Relaxed structures: ZnS0.375Te0.625/Hg0.375Mg0.625S0.8125Te0.1875 on InP(001)

Each layer is strained to the substrate's lattice, and an alloy is one quasirandom cell.

A superlattice of the two layers (Hg9Mg15S31Te17Zn24), relaxed in r2SCAN:
96
Lattice="8.3226 0 0 0 8.3226 0 0 0 34.7375" pbc="T T T"
Zn 0.198 4.139 0.72
Zn 0.196 8.315 0.721
Zn 4.001 0.214 0.787
Zn 3.994 3.902 0.79
Te 6.255 0.039 2.127
Te 6.253 4.1 2.123
S 2.099 0.046 2.17
S 2.096 4.082 2.174
Zn 2.216 6.224 3.385
Zn 2.078 2.064 3.513
Zn 6.085 6.229 3.599
Zn 6.268 2.071 3.743
S 4.119 2.079 4.843
S 4.101 6.238 4.849
S 0.056 2.078 4.883
Te 0.045 6.239 4.912
Zn 4.138 0.012 6.102
Zn 4.137 4.147 6.103
Zn 0.021 0.194 6.286
Zn 0.022 3.965 6.287
Te 2.138 0.079 7.783
Te 6.188 0.072 7.786
Te 2.138 4.115 7.787
Te 6.189 4.12 7.788
Zn 2.074 6.264 9.244
Zn 6.24 6.263 9.318
Zn 2.264 2.1 9.451
Zn 6.045 2.101 9.5
Te 0.041 2.102 10.879
S 4.109 2.094 10.9
Te 0.047 6.265 10.879
Te 4.112 6.26 10.861
Zn 4.013 0.168 12.304
Zn 4.01 4.021 12.297
Zn 0.199 0.029 12.477
Zn 0.199 4.18 12.474
S 2.159 0.065 13.801
Te 6.205 0.059 13.775
S 2.164 4.144 13.789
Te 6.195 4.152 13.761
Zn 2.26 6.27 15.029
Zn 2.116 2.11 15.139
Zn 6.016 6.267 15.264
Zn 6.214 2.11 15.371
S 0.058 2.177 16.405
S 4.103 2.087 16.519
Te 0.042 6.176 16.483
S 4.077 6.261 16.58
Mg 4.131 0.046 17.939
Mg 4.139 4.136 17.913
Hg 0.019 0.147 17.998
Mg 0.004 3.931 18.097
S 2.111 3.994 19.321
S 6.198 4.027 19.316
S 2.179 0.15 19.443
S 6.143 0.143 19.397
Hg 2.051 6.208 20.621
Hg 6.287 6.246 20.726
Mg 2.143 2.121 20.923
Mg 6.168 2.11 20.906
S 0.005 2.126 22.153
S 0.037 6.182 22.274
S 4.143 2.196 22.359
Te 4.124 6.148 22.46
Hg 0.038 0.021 23.642
Hg 0.038 4.095 23.83
Hg 4.003 0.149 23.965
Mg 4.151 3.924 24.094
S 2.089 4.097 25.445
S 6.236 4.08 25.404
Te 6.312 0.048 25.498
S 1.949 0.067 25.506
Mg 1.934 6.234 26.723
Mg 2.064 2.094 26.924
Mg 6.398 6.008 26.88
Mg 6.226 2.286 27.071
S 0.013 2.232 28.294
S 0.039 6.119 28.328
S 4.134 2.11 28.378
Te 4.134 6.207 28.399
Hg 8.239 0.035 29.641
Mg 0.007 4.137 29.829
Mg 4.192 0.174 29.907
Mg 4.166 3.977 29.987
S 2.062 0.15 31.156
S 2.025 3.999 31.204
S 6.243 0.109 31.296
S 6.309 4.011 31.261
Hg 2.028 6.264 32.422
Mg 2.022 2.057 32.703
Hg 6.377 6.211 32.699
Mg 6.313 2.073 32.811
S 4.099 2.062 34.069
S 0.078 2.064 34.197
Te 4.093 6.219 34.243
S 0.133 6.229 34.251
